Relaxed structures from a DFT study of an O vacancy holding one H in amorphous Ga2O3

They can include metastable forms and reference structures, such as a clean host or a free molecule. Learned potentials proposed many of the starting structures, and made any amorphous part.

A periodic cell (Ga72HO107, charge -1), relaxed in HSE06:
180
Lattice="12.9124 0 0 0 12.9124 0 0 0 12.9124" pbc="T T T"
Ga 10.227 6.514 0.008
O 4.757 3.117 0.139
O 4.16 6.921 0.138
Ga 0.268 3.246 0.337
O 0.288 8.927 0.793
Ga 7.903 2.032 0.92
O 11.264 3.388 0.893
O 0.932 1.602 0.997
O 7.435 10.261 1
Ga 8.213 11.932 1.03
O 7.005 0.445 1.124
O 9.191 5.138 1.074
Ga 7.396 5.127 1.346
Ga 0.85 10.557 1.309
Ga 0.334 6.281 1.386
O 11.388 6.256 1.422
O 2.662 10.983 1.498
Ga 10.998 0.209 1.628
O 0.861 4.5 1.677
O 4.47 5.037 1.706
Ga 4.006 9.755 1.664
O 9.949 11.584 1.742
O 0.073 12.217 1.663
Ga 3.673 12.56 1.73
O 9.383 1.38 1.85
O 6.939 3.375 1.791
Ga 5.034 3.231 1.999
Ga 4.656 6.998 2.034
Ga 10.619 4.557 2.219
O 3.051 8.193 2.232
O 5.497 8.797 2.183
O 4.774 1.318 2.262
O 6.722 6.482 2.338
O 5.088 11.505 2.378
Ga 0.727 0.858 2.752
Ga 6.295 0.169 2.879
Ga 6.751 10.006 2.886
O 2.552 0.284 3.05
O 11.727 0.995 3.103
O 0.43 7.04 3.102
O 7.707 11.727 3.113
O 0.898 10.039 3.246
Ga 1.672 8.378 3.385
Ga 9.439 10.947 3.429
O 9.499 3.62 3.5
Ga 0.689 4.198 3.486
Ga 9.046 1.852 3.626
O 8.533 9.361 3.616
O 4.205 3.278 3.734
O 11.875 4.838 3.66
O 1.17 2.479 3.795
O 7.263 1.494 3.923
O 4.568 6.5 3.912
Ga 3.766 1.44 3.967
O 9.698 6.353 4.017
Ga 11.666 6.726 4.047
Ga 6.4 6.418 4.132
Ga 3.746 4.928 4.39
O 11.078 8.486 4.371
Ga 1.452 11.254 4.519
O 5.255 0.245 4.564
O 1.913 5.15 4.562
O 10.857 11.261 4.559
O 5.959 10.211 4.697
O 0.574 12.847 4.666
Ga 8.991 4.821 4.776
O 7.132 4.854 4.76
Ga 9.131 8.003 4.762
Ga 11.567 0.201 4.867
O 9.772 0.821 4.949
O 3.139 10.635 4.97
O 7.166 7.671 5.185
O 2.097 8.008 5.207
Ga 4.741 11.502 5.163
Ga 11.684 9.82 5.447
Ga 1.172 1.743 5.521
O 2.948 1.173 5.596
Ga 6.612 1.269 5.69
O 12.245 1.794 5.787
O 12.405 6.42 5.862
Ga 1.347 6.451 5.854
O 0.463 10.414 5.866
O 4.639 4.959 6.041
Ga 6.351 9.042 6.066
Ga 6.256 3.995 6.243
O 7.774 2.767 6.251
O 9.87 4.566 6.391
Ga 2.896 9.271 6.393
O 5.289 2.341 6.512
O 9.47 7.629 6.509
O 7.597 0.034 6.712
Ga 9.379 0.459 6.711
O 4.626 8.685 6.84
O 5.006 12.023 6.945
O 1.727 2.818 6.991
Ga 11.296 5.53 7.046
O 10.958 12.438 6.974
Ga 3.51 2.054 7.198
O 7.458 10.011 7.186
O 2.079 5.636 7.332
O 11.7 9.328 7.282
Ga 11.83 2.411 7.411
Ga 8.69 3.661 7.564
O 7.216 4.953 7.565
O 2.443 10.678 7.585
O 9.973 1.986 7.717
O 12.33 4.157 7.718
Ga 3.884 5.367 7.651
Ga 0.586 10.024 7.701
Ga 6.634 11.591 7.699
O 1.533 8.381 7.8
Ga 10.423 8.175 7.892
Ga 1.262 4.149 8.213
O 3.158 0.642 8.379
O 3.701 3.677 8.405
Ga 3.752 11.656 8.415
O 10.761 6.399 8.602
O 4.925 6.477 8.599
Ga 11.836 12.634 8.581
O 12.544 1.414 8.739
Ga 6.759 6.275 8.731
Ga 4.936 8.639 8.737
O 6.744 8.18 8.861
O 5.127 10.477 8.959
O 0.039 11.234 9.06
Ga 7.904 9.663 9.17
O 7.627 11.591 9.248
O 9.21 3.801 9.309
O 9.628 8.918 9.315
Ga 1.859 7.867 9.529
Ga 9.907 1.766 9.633
O 8.161 1.305 9.85
Ga 9.715 5.481 9.864
O 1.43 6.191 9.882
O 10.518 12.869 9.855
O 1.224 3.643 9.964
Ga 2.527 0.737 10.12
Ga 4.388 3.585 10.106
O 6.178 3.795 10.065
O 8.01 6.219 10.105
O 3.603 8.336 10.085
O 3.215 11.913 10.291
O 0.729 8.921 10.625
O 3.686 2.009 10.783
Ga 7.295 2.63 10.784
O 11.031 2.554 10.844
Ga 0.053 10.624 10.824
Ga 7.356 12.619 10.806
Ga 0.033 2.552 10.887
O 0.94 0.883 11.037
O 3.817 5.037 11.082
O 8.296 9.845 11.084
Ga 9.928 8.977 11.215
Ga 1.854 5.116 11.271
O 11.139 10.507 11.341
O 6.302 1.178 11.459
O 10.355 5.197 11.548
O 6.161 8.248 11.63
O 6.073 11.4 11.591
Ga 10.415 12.19 11.556
Ga 7.362 6.849 11.736
Ga 4.235 11.414 11.713
O 11.214 7.773 11.781
Ga 4.308 8.174 11.786
Ga 0.077 8.063 12.143
O 8.702 12.394 12.14
Ga 6.885 9.854 12.238
Ga 4.698 1.509 12.256
O 8.493 2.831 12.265
Ga 10.258 3.486 12.266
O 0.868 11.36 12.251
H 2.012 4.204 12.535
O 8.829 7.628 12.469
O 6.566 5.445 12.604
O 0.89 6.483 12.57
O 4.141 9.806 12.619
O 11.42 0.322 12.716
Ga 4.656 5.08 12.744
Ga 0.43 0.172 12.771
O 3.85 12.903 12.818

A periodic cell (Ga72HO107, charge +1), relaxed in r2SCAN:
180
Lattice="12.9124 0 0 0 12.9124 0 0 0 12.9124" pbc="T T T"
O 4.696 3.136 0.223
O 4.178 6.927 0.215
Ga 0.544 3.514 0.378
Ga 7.903 2.028 0.831
O 11.522 3.464 0.789
O 0.95 1.739 0.854
O 0.31 8.917 0.882
O 9.298 5.035 0.996
O 7.435 10.231 0.985
Ga 8.2 11.901 0.959
O 7.029 0.438 1.108
Ga 0.891 10.588 1.327
Ga 7.489 5.121 1.357
O 11.473 6.282 1.387
Ga 0.418 6.475 1.447
O 2.708 10.987 1.435
Ga 10.963 0.323 1.562
O 0.19 12.305 1.617
Ga 4.077 9.789 1.707
O 9.949 11.663 1.692
Ga 3.674 12.583 1.736
O 9.428 1.506 1.766
O 6.988 3.367 1.762
O 1.096 4.721 1.756
O 4.517 5.065 1.833
Ga 5.096 3.245 2.075
Ga 4.703 7.035 2.105
Ga 10.771 4.574 2.188
O 5.563 8.794 2.213
O 4.808 1.327 2.298
O 3.098 8.244 2.296
O 6.868 6.491 2.364
O 5.072 11.521 2.418
Ga 0.773 0.996 2.67
Ga 6.32 0.167 2.872
Ga 6.847 9.954 2.928
O 2.55 0.351 3.03
O 11.783 1.093 3
O 7.711 11.715 3.118
O 0.462 7.155 3.176
O 0.945 10.137 3.269
O 9.589 3.67 3.447
Ga 1.718 8.474 3.442
Ga 9.476 10.988 3.389
Ga 9.034 1.936 3.55
Ga 0.826 4.349 3.554
O 11.971 4.887 3.647
O 8.612 9.373 3.637
O 1.242 2.579 3.766
O 4.285 3.307 3.818
O 7.268 1.536 3.879
Ga 3.778 1.475 3.992
O 9.779 6.372 3.986
O 4.688 6.571 3.985
Ga 11.728 6.77 4.103
Ga 6.526 6.442 4.155
Ga 3.81 5.001 4.427
O 11.11 8.545 4.416
O 10.934 11.344 4.451
O 5.288 0.265 4.618
Ga 1.464 11.353 4.559
O 0.588 0.033 4.667
Ga 11.601 0.291 4.747
O 1.997 5.287 4.672
O 6.008 10.152 4.742
O 9.806 0.893 4.845
Ga 9.089 4.836 4.76
O 7.223 4.855 4.778
Ga 9.228 7.993 4.798
O 3.183 10.746 4.993
Ga 4.845 11.501 5.173
O 7.313 7.67 5.259
O 2.156 8.12 5.255
Ga 11.692 9.937 5.445
Ga 1.184 1.841 5.51
O 2.946 1.21 5.617
Ga 6.609 1.332 5.651
O 12.233 1.908 5.703
O 12.46 6.435 5.881
O 0.484 10.486 5.908
Ga 1.375 6.642 6.037
O 4.722 4.989 6.082
O 7.818 2.752 6.232
Ga 6.308 3.999 6.242
Ga 6.418 9 6.152
Ga 3.089 9.343 6.29
O 9.957 4.498 6.38
O 9.738 7.355 6.504
O 7.642 0.068 6.601
Ga 9.405 0.554 6.599
O 5.308 2.357 6.583
O 4.69 8.587 6.861
O 10.893 12.417 6.876
O 1.722 2.897 7.027
Ga 11.218 5.691 7.042
O 5.072 11.802 7.035
Ga 3.497 2.052 7.242
O 7.56 10.01 7.213
Ga 11.793 2.55 7.297
O 11.601 9.452 7.279
O 2.187 5.718 7.399
Ga 8.732 3.66 7.554
O 7.263 4.912 7.601
Ga 6.82 11.662 7.6
O 9.992 2.011 7.705
Ga 3.956 5.323 7.685
Ga 0.583 9.893 7.695
O 2.5 10.396 7.699
O 12.305 4.243 7.804
O 1.19 8.122 7.839
Ga 10.419 8.212 7.93
Ga 1.248 4.316 8.249
O 3.217 0.558 8.371
O 12.526 1.323 8.523
O 3.644 3.687 8.519
Ga 3.833 11.427 8.501
Ga 11.74 12.5 8.464
O 10.817 6.45 8.699
O 6.761 8.101 8.746
Ga 6.812 6.216 8.786
O 4.954 6.371 8.758
Ga 4.877 8.427 8.808
O 0.049 11.217 9.007
Ga 7.803 9.639 9.203
O 5.047 10.204 9.231
O 9.221 3.787 9.339
O 9.561 8.923 9.325
O 7.549 11.61 9.265
Ga 1.668 7.589 9.527
Ga 9.826 1.827 9.634
O 10.573 0.045 9.838
O 8.083 1.351 9.807
O 1.155 3.264 9.864
Ga 9.764 5.489 9.888
O 1.236 5.823 9.853
Ga 2.608 0.616 10.1
O 3.42 8.06 10.114
Ga 12.738 1.993 10.228
H 1.991 2.927 10.242
Ga 4.309 3.691 10.233
O 6.092 3.935 10.201
O 8.045 6.177 10.162
O 3.211 11.813 10.316
O 0.678 8.851 10.592
O 3.534 2.062 10.828
O 11.115 2.555 10.822
Ga 7.255 2.707 10.769
Ga 0.037 10.594 10.768
Ga 7.3 12.666 10.809
O 0.954 0.786 10.987
O 8.212 9.828 11.098
Ga 9.864 8.973 11.222
O 11.103 10.51 11.281
O 3.454 4.892 11.379
O 6.249 1.264 11.466
O 10.486 5.203 11.531
O 6.102 8.193 11.549
Ga 10.412 12.196 11.524
Ga 1.495 5.071 11.552
O 6.075 11.465 11.661
Ga 7.333 6.827 11.769
O 11.205 7.819 11.813
Ga 4.226 8.115 11.781
Ga 4.243 11.388 11.756
O 8.698 12.444 12.091
O 8.563 2.822 12.187
Ga 0.05 8.155 12.185
Ga 6.774 9.82 12.241
O 0.828 11.313 12.227
Ga 4.639 1.555 12.29
Ga 10.317 3.53 12.297
O 8.821 7.597 12.484
O 1.02 6.624 12.6
O 4.253 9.766 12.639
O 11.438 0.352 12.659
O 6.549 5.424 12.656
O 3.812 0.011 12.808
Ga 0.444 0.163 12.765
Ga 4.617 5.093 12.867
Ga 10.267 6.52 12.909

A periodic cell (Ga72HO107, charge +1), relaxed in HSE06:
180
Lattice="12.9124 0 0 0 12.9124 0 0 0 12.9124" pbc="T T T"
O 4.816 3.103 0.167
O 4.231 6.92 0.151
Ga 0.519 3.524 0.408
O 0.925 1.75 0.844
O 11.487 3.488 0.786
Ga 7.924 2.105 0.882
O 0.319 8.938 0.879
O 9.282 5.089 1.017
O 7.409 10.276 0.999
Ga 8.195 11.947 0.999
O 7.057 0.516 1.095
Ga 7.478 5.169 1.338
Ga 0.908 10.589 1.344
O 11.47 6.281 1.374
Ga 0.409 6.462 1.485
Ga 3.851 9.496 1.501
Ga 10.93 0.372 1.552
O 2.76 10.924 1.554
O 0.266 12.304 1.623
O 4.49 5.033 1.748
O 9.967 11.689 1.675
O 9.437 1.559 1.811
O 7.001 3.433 1.798
O 1.057 4.711 1.802
Ga 3.767 12.496 1.778
Ga 5.103 3.269 2.055
Ga 4.717 6.955 2.069
Ga 10.759 4.607 2.195
O 2.961 8.024 2.225
O 5.416 8.839 2.171
O 4.863 1.389 2.3
O 6.764 6.505 2.336
O 5.231 11.647 2.539
Ga 0.818 0.994 2.648
Ga 6.375 0.272 2.889
Ga 6.663 10.127 2.863
O 2.618 0.406 2.958
O 11.808 1.097 2.965
O 7.768 11.804 3.08
O 0.395 7.152 3.207
O 0.962 10.09 3.276
Ga 9.468 10.989 3.36
O 9.588 3.721 3.479
Ga 1.689 8.414 3.467
Ga 9.069 1.983 3.603
Ga 0.795 4.366 3.607
O 8.553 9.43 3.605
O 11.941 4.911 3.68
O 1.22 2.586 3.776
O 4.256 3.347 3.809
O 7.31 1.592 3.921
Ga 3.809 1.511 3.958
O 9.76 6.435 4.014
O 4.636 6.52 3.95
Ga 6.467 6.442 4.145
Ga 11.687 6.794 4.162
O 11.094 8.573 4.448
O 10.919 11.369 4.447
Ga 3.744 4.995 4.486
O 0.62 0.013 4.572
Ga 1.454 11.314 4.553
Ga 11.624 0.286 4.672
O 5.315 0.36 4.658
O 1.946 5.303 4.734
O 5.997 10.237 4.721
O 7.226 4.899 4.792
Ga 9.091 4.905 4.782
Ga 9.159 8.086 4.762
O 9.852 0.925 4.88
O 3.191 10.793 4.986
Ga 4.841 11.588 5.141
O 7.216 7.72 5.163
O 2.155 8.136 5.281
Ga 1.219 1.792 5.478
Ga 11.659 9.97 5.467
O 2.974 1.171 5.576
Ga 6.628 1.369 5.689
O 12.283 1.8 5.737
O 0.458 10.518 5.914
O 12.43 6.449 5.952
O 4.713 4.992 6.106
Ga 6.432 9.064 6.09
Ga 1.339 6.737 6.187
Ga 3.134 9.384 6.248
O 7.815 2.793 6.251
Ga 6.318 4.04 6.256
O 9.976 4.546 6.392
O 9.439 7.607 6.509
O 7.646 0.099 6.635
Ga 9.428 0.505 6.612
O 5.317 2.387 6.63
O 4.719 8.633 6.824
O 1.774 2.82 7.007
O 5.054 11.827 7.023
O 10.837 12.314 6.957
Ga 11.373 5.51 7.124
Ga 3.525 1.994 7.203
O 7.537 10.051 7.195
Ga 11.835 2.428 7.327
O 11.638 9.404 7.271
O 2.193 5.688 7.432
Ga 8.757 3.68 7.547
O 7.294 4.942 7.597
Ga 6.793 11.684 7.602
O 10.018 1.982 7.704
Ga 3.974 5.333 7.718
Ga 0.587 9.869 7.68
O 2.49 10.367 7.678
O 12.401 4.113 7.825
O 1.178 8.075 7.834
Ga 10.403 8.19 7.861
Ga 1.384 4.197 8.256
O 3.216 0.546 8.373
Ga 3.798 11.445 8.478
Ga 11.717 12.43 8.513
O 12.543 1.239 8.563
O 3.568 3.718 8.562
O 10.785 6.417 8.618
Ga 6.866 6.303 8.711
O 5.015 6.412 8.697
O 6.775 8.166 8.777
Ga 4.893 8.471 8.755
O 0.055 11.165 9.021
Ga 7.873 9.66 9.166
O 4.994 10.233 9.216
O 9.276 3.787 9.305
O 9.613 8.914 9.305
O 7.534 11.599 9.264
Ga 1.673 7.555 9.533
Ga 9.825 1.815 9.632
O 8.1 1.339 9.834
O 10.579 0.037 9.88
O 1.156 3.211 9.888
Ga 9.756 5.489 9.867
O 1.236 5.815 9.898
O 3.447 8.012 10.033
Ga 2.591 0.609 10.1
O 8.051 6.194 10.123
O 6.059 3.855 10.209
Ga 12.724 1.958 10.251
H 1.96 2.906 10.346
Ga 4.283 3.631 10.258
O 3.187 11.815 10.307
O 0.717 8.829 10.611
O 11.107 2.544 10.826
Ga 7.215 2.639 10.797
Ga 0.085 10.575 10.789
Ga 7.295 12.616 10.822
O 3.512 2.019 10.871
O 0.946 0.762 11.002
O 8.287 9.844 11.075
Ga 9.927 8.976 11.187
O 11.147 10.51 11.287
O 6.204 1.17 11.399
O 3.445 4.853 11.388
O 10.453 5.211 11.52
Ga 1.489 5.079 11.589
O 6.135 8.228 11.57
Ga 10.412 12.174 11.554
Ga 7.355 6.84 11.731
Ga 4.258 8.07 11.686
Ga 4.233 11.334 11.713
O 6.061 11.381 11.661
O 11.233 7.811 11.811
O 8.691 12.409 12.102
O 8.544 2.837 12.199
Ga 0.075 8.141 12.203
Ga 6.885 9.812 12.234
O 0.862 11.305 12.246
Ga 4.65 1.49 12.315
Ga 10.308 3.538 12.277
O 8.836 7.61 12.454
O 3.995 9.693 12.517
O 6.576 5.44 12.618
O 1.027 6.62 12.649
O 11.447 0.337 12.675
Ga 0.451 0.151 12.78
Ga 4.655 5.071 12.809
O 3.867 12.84 12.849
Ga 10.269 6.53 12.903

A periodic cell (Ga72HO107, charge +1), relaxed in r2SCAN:
180
Lattice="12.9124 0 0 0 12.9124 0 0 0 12.9124" pbc="T T T"
Ga 10.208 6.512 0.01
O 4.083 6.878 0.184
O 4.442 3.112 0.298
Ga 0.596 3.546 0.388
Ga 7.783 1.905 0.618
O 0.976 1.783 0.842
O 11.58 3.503 0.784
O 9.274 5.033 1.006
O 12.692 9.369 0.986
O 7.39 10.19 0.973
Ga 8.208 11.826 0.953
O 7.022 0.297 1.174
Ga 7.458 5.037 1.328
O 2.689 10.948 1.326
O 11.419 6.281 1.406
Ga 10.907 0.344 1.532
Ga 0.34 6.416 1.534
Ga 0.861 10.692 1.46
O 6.927 3.271 1.635
O 0.185 12.394 1.595
O 9.36 1.497 1.657
O 9.93 11.653 1.715
Ga 3.647 12.553 1.731
O 1.112 4.731 1.771
O 4.527 5.07 1.813
Ga 4.081 9.793 1.757
Ga 5.056 3.223 2.077
Ga 4.648 6.995 2.099
Ga 10.743 4.572 2.191
O 5.553 8.723 2.19
O 4.806 1.268 2.301
O 6.897 6.423 2.35
O 3.078 8.255 2.354
O 4.985 11.44 2.471
Ga 0.746 1.02 2.624
Ga 6.324 0.105 2.894
Ga 6.853 9.858 2.933
O 2.512 0.314 3.01
O 11.733 1.104 2.975
O 0.417 7.213 3.192
O 7.674 11.618 3.189
O 1.015 10.143 3.336
Ga 8.994 1.901 3.442
O 9.58 3.633 3.428
Ga 9.454 10.935 3.396
Ga 1.725 8.445 3.547
Ga 0.841 4.336 3.6
O 11.986 4.895 3.639
O 8.616 9.293 3.618
O 1.219 2.544 3.736
O 4.251 3.28 3.806
O 7.247 1.52 3.85
Ga 3.773 1.429 3.967
O 9.786 6.317 4.044
O 4.668 6.539 3.981
Ga 6.506 6.396 4.123
Ga 11.735 6.757 4.155
Ga 3.754 4.982 4.446
O 11.083 8.523 4.481
O 10.904 11.318 4.46
O 5.303 0.205 4.603
Ga 1.47 11.36 4.631
Ga 11.541 0.284 4.702
Ga 9.032 4.769 4.745
O 1.973 5.246 4.719
O 5.972 10.041 4.74
O 0.533 12.91 4.665
O 9.745 0.877 4.801
O 7.168 4.793 4.751
Ga 9.214 7.937 4.818
O 3.183 10.733 5.036
Ga 4.871 11.446 5.149
O 7.31 7.6 5.26
Ga 1.151 1.725 5.438
O 2.097 8.11 5.397
Ga 11.655 9.939 5.486
O 2.932 1.073 5.566
Ga 6.612 1.296 5.616
O 12.187 1.885 5.642
O 12.421 6.463 5.951
O 0.456 10.481 5.952
O 4.661 4.979 6.102
O 7.766 2.721 6.238
Ga 6.245 3.971 6.225
Ga 6.414 8.922 6.168
Ga 3.138 9.351 6.31
O 9.877 4.447 6.383
O 5.277 2.304 6.49
Ga 1.223 6.864 6.454
O 7.609 0.014 6.578
Ga 9.358 0.519 6.561
O 9.731 7.309 6.552
O 1.753 2.776 6.883
O 4.687 8.536 6.882
O 10.873 12.429 6.862
Ga 11.079 5.715 7.009
O 5.05 11.752 7.022
Ga 3.518 1.942 7.171
Ga 11.643 2.538 7.193
O 7.535 9.957 7.221
O 11.581 9.426 7.319
Ga 8.646 3.629 7.571
O 12.222 4.216 7.643
O 7.209 4.899 7.576
O 2.063 5.663 7.605
Ga 6.794 11.617 7.602
O 9.904 1.977 7.704
Ga 3.882 5.258 7.712
Ga 0.554 9.909 7.733
O 2.488 10.3 7.762
Ga 1.146 4.083 7.977
O 1.058 8.076 8.024
Ga 10.397 8.19 7.987
O 3.173 0.495 8.332
O 3.716 3.547 8.41
Ga 11.737 12.572 8.438
O 12.497 1.403 8.461
Ga 3.816 11.413 8.516
O 10.787 6.407 8.724
Ga 6.728 6.125 8.836
O 4.87 6.333 8.778
O 6.727 8.033 8.754
Ga 4.867 8.406 8.829
O 0.042 11.284 8.97
Ga 7.743 9.603 9.213
O 5.076 10.198 9.214
O 7.578 11.596 9.244
O 9.14 3.748 9.371
O 9.504 8.898 9.356
Ga 9.832 1.809 9.65
O 1.148 3.528 9.736
O 10.561 0.047 9.826
O 8.053 1.328 9.841
Ga 1.621 7.72 9.771
Ga 9.726 5.467 9.914
Ga 2.65 0.665 10.095
Ga 12.847 2.188 10.105
Ga 4.402 3.52 10.105
O 6.163 3.925 10.075
O 3.414 8.147 10.148
O 8.006 6.137 10.179
O 3.192 11.815 10.314
O 3.942 1.832 10.716
O 1.152 6.211 10.651
O 0.625 8.996 10.743
Ga 0.022 10.733 10.749
O 11.175 2.586 10.758
Ga 7.389 2.826 10.761
Ga 7.383 12.665 10.796
O 1.028 0.999 10.955
O 8.126 9.83 11.112
O 3.543 4.724 11.232
Ga 9.781 8.988 11.249
Ga 1.642 4.545 11.266
O 11.084 10.528 11.262
O 10.497 5.218 11.536
O 6.071 8.159 11.526
Ga 10.441 12.218 11.526
O 6.072 11.579 11.615
Ga 7.286 6.797 11.782
O 11.122 7.852 11.843
Ga 4.221 8.119 11.811
Ga 4.232 11.43 11.753
O 6.535 1.5 11.876
H 1.079 6.624 11.96
O 8.691 2.862 12.145
O 0.863 11.496 12.126
O 8.726 12.434 12.108
Ga 6.653 9.844 12.238
Ga 10.414 3.521 12.27
Ga 4.755 1.552 12.371
Ga 12.738 8.488 12.374
O 8.755 7.577 12.499
O 11.429 0.411 12.646
O 6.496 5.362 12.623
O 4.425 9.801 12.648
Ga 0.443 0.271 12.713
O 3.858 0.022 12.829
Ga 4.562 5.038 12.833
O 0.989 7.121 12.899

A periodic cell (Ga72HO107, charge +1), relaxed in HSE06:
180
Lattice="12.9124 0 0 0 12.9124 0 0 0 12.9124" pbc="T T T"
Ga 10.2 6.514 0.004
O 0.976 7.136 0.016
O 4.093 6.88 0.183
O 4.467 3.107 0.286
Ga 0.575 3.546 0.376
Ga 7.796 1.908 0.637
O 0.951 1.789 0.83
O 11.561 3.521 0.77
O 9.263 5.049 1.011
O 12.68 9.414 0.975
O 7.402 10.187 0.973
Ga 8.216 11.82 0.96
O 7.051 0.299 1.184
Ga 7.448 5.045 1.319
O 11.407 6.285 1.399
O 2.693 10.951 1.353
Ga 10.904 0.341 1.531
Ga 0.321 6.404 1.546
Ga 0.871 10.696 1.488
O 6.934 3.278 1.632
O 0.207 12.397 1.586
O 9.37 1.498 1.67
O 9.931 11.654 1.727
Ga 3.662 12.553 1.731
O 1.092 4.725 1.758
O 4.531 5.064 1.801
Ga 4.084 9.79 1.759
Ga 5.065 3.219 2.064
Ga 4.665 6.991 2.096
Ga 10.733 4.582 2.185
O 5.558 8.728 2.191
O 4.836 1.266 2.296
O 6.88 6.417 2.353
O 3.095 8.254 2.373
O 4.993 11.441 2.47
Ga 0.754 1.021 2.61
Ga 6.336 0.104 2.895
Ga 6.855 9.86 2.932
O 2.531 0.365 2.976
O 11.741 1.081 2.97
O 0.409 7.221 3.19
O 7.679 11.611 3.186
O 1.029 10.123 3.349
O 9.585 3.635 3.431
Ga 9.457 10.928 3.398
Ga 9.007 1.901 3.454
Ga 0.836 4.329 3.584
O 11.987 4.91 3.624
Ga 1.737 8.424 3.557
O 8.616 9.294 3.625
O 1.185 2.538 3.735
O 4.262 3.274 3.788
O 7.266 1.505 3.861
Ga 3.792 1.433 3.955
O 9.791 6.319 4.049
O 4.675 6.524 3.973
Ga 6.506 6.396 4.127
Ga 11.738 6.762 4.165
Ga 3.758 4.97 4.428
O 11.079 8.523 4.494
O 10.894 11.316 4.476
O 5.31 0.207 4.601
Ga 1.461 11.334 4.648
O 0.552 12.894 4.646
Ga 11.555 0.273 4.688
Ga 9.033 4.773 4.741
O 1.986 5.226 4.672
O 5.971 10.054 4.738
O 9.764 0.879 4.808
O 7.175 4.804 4.763
Ga 9.213 7.934 4.817
O 3.183 10.741 5.047
Ga 4.871 11.454 5.152
O 7.305 7.61 5.255
Ga 1.16 1.714 5.426
O 2.088 8.112 5.419
Ga 11.641 9.937 5.501
O 2.942 1.088 5.55
Ga 6.616 1.295 5.62
O 12.202 1.836 5.662
O 12.419 6.469 5.964
O 0.443 10.475 5.961
O 4.655 4.963 6.091
O 7.756 2.724 6.244
Ga 6.242 3.969 6.225
Ga 6.413 8.936 6.157
Ga 3.143 9.357 6.311
O 9.864 4.453 6.379
O 5.277 2.301 6.487
Ga 1.196 6.909 6.509
O 9.73 7.311 6.548
O 7.613 0.018 6.586
Ga 9.366 0.508 6.561
O 1.749 2.758 6.884
O 4.692 8.551 6.878
O 10.855 12.403 6.888
Ga 11.074 5.705 7.005
O 5.054 11.757 7.021
Ga 3.519 1.938 7.165
Ga 11.646 2.519 7.192
O 7.525 9.96 7.224
O 11.586 9.409 7.324
Ga 8.642 3.632 7.565
O 12.221 4.202 7.608
O 7.199 4.895 7.579
O 2.055 5.658 7.581
Ga 6.794 11.62 7.603
O 9.906 1.97 7.697
Ga 3.875 5.257 7.696
Ga 0.551 9.918 7.741
O 2.482 10.308 7.754
Ga 1.141 4.079 7.955
Ga 10.396 8.18 7.983
O 1.058 8.092 8.06
O 3.175 0.498 8.331
O 3.712 3.553 8.406
Ga 11.728 12.571 8.45
O 12.482 1.401 8.475
Ga 3.811 11.421 8.509
O 4.869 6.342 8.746
O 10.773 6.395 8.715
Ga 6.724 6.146 8.81
O 6.72 8.047 8.77
Ga 4.865 8.418 8.824
O 0.03 11.279 8.973
Ga 7.75 9.608 9.209
O 5.059 10.206 9.2
O 7.561 11.592 9.249
O 9.505 8.89 9.348
O 9.151 3.745 9.352
Ga 9.832 1.811 9.642
O 1.117 3.557 9.722
O 10.561 0.053 9.837
Ga 1.63 7.737 9.806
O 8.063 1.319 9.855
Ga 9.707 5.462 9.904
Ga 2.65 0.664 10.095
Ga 12.843 2.202 10.106
Ga 4.393 3.516 10.103
O 6.155 3.889 10.092
O 7.987 6.132 10.162
O 3.429 8.141 10.156
O 3.211 11.827 10.312
O 3.935 1.832 10.717
O 1.167 6.233 10.679
O 11.167 2.586 10.758
Ga 7.372 2.792 10.776
O 0.63 9.005 10.769
Ga 0.022 10.736 10.752
Ga 7.385 12.654 10.807
O 1.034 1.023 10.948
O 8.141 9.826 11.102
O 3.536 4.71 11.238
Ga 9.792 8.989 11.236
Ga 1.634 4.556 11.254
O 11.088 10.531 11.253
O 10.467 5.221 11.529
O 6.078 8.172 11.545
Ga 10.44 12.215 11.527
O 6.078 11.554 11.616
Ga 7.284 6.799 11.767
Ga 4.231 8.128 11.821
Ga 4.239 11.423 11.752
O 6.533 1.462 11.874
O 11.121 7.86 11.852
H 1.085 6.642 12.01
O 0.874 11.523 12.097
O 8.73 12.412 12.111
O 8.679 2.859 12.152
Ga 6.682 9.841 12.237
Ga 10.402 3.526 12.257
Ga 4.756 1.545 12.363
Ga 12.73 8.498 12.391
O 8.755 7.573 12.477
O 6.492 5.377 12.62
Ga 0.441 0.273 12.708
O 11.428 0.394 12.653
O 4.395 9.802 12.653
O 3.877 0.012 12.83
Ga 4.563 5.038 12.829
